Relaxed crystal structures

TbMn4Si2 (Cmmm), relaxed in r2SCAN:
{"group": "Cmmm", "cell": {"a": 3.901, "b": 14.018, "c": 3.995}, "sites": [["Tb", "2a", 0, 0, 0], ["Mn", "4i", 0, 0.3134, 0], ["Mn", "4j", 0, 0.1883, 0.5], ["Si", "4j", 0, 0.4142, 0.5]]}

TbMn4Si2 (P42/mnm), relaxed in r2SCAN:
{"group": "P4_2/mnm", "cell": {"a": 7.615, "c": 3.875}, "sites": [["Tb", "2b", 0, 0, 0.5], ["Mn", "8i", 0.0879, 0.3452, 0], ["Si", "4g", 0.2127, 0.7873, 0]]}

Nb2Mn3Si (P63/mmc), relaxed in r2SCAN:
{"group": "P6_3/mmc", "cell": {"a": 4.908, "c": 7.86}, "sites": [["Nb", "4f", "1/3", "2/3", 0.0638], ["Mn", "6h", 0.8298, 0.6596, 0.25], ["Si", "2a", 0, 0, 0]]}

Mn3CoSi (P213), relaxed in r2SCAN:
{"group": "P2_13", "cell": {"a": 6.279}, "sites": [["Mn", "12b", 0.0448, 0.1231, 0.7976], ["Co", "4a", 0.1826, 0.1826, 0.1826], ["Si", "4a", 0.5656, 0.5656, 0.5656]]}

CaMn4Si2 (P42/mnm), relaxed in r2SCAN:
{"group": "P4_2/mnm", "cell": {"a": 7.761, "c": 3.892}, "sites": [["Ca", "2b", 0, 0, 0.5], ["Mn", "8i", 0.0854, 0.3459, 0], ["Si", "4g", 0.216, 0.784, 0]]}
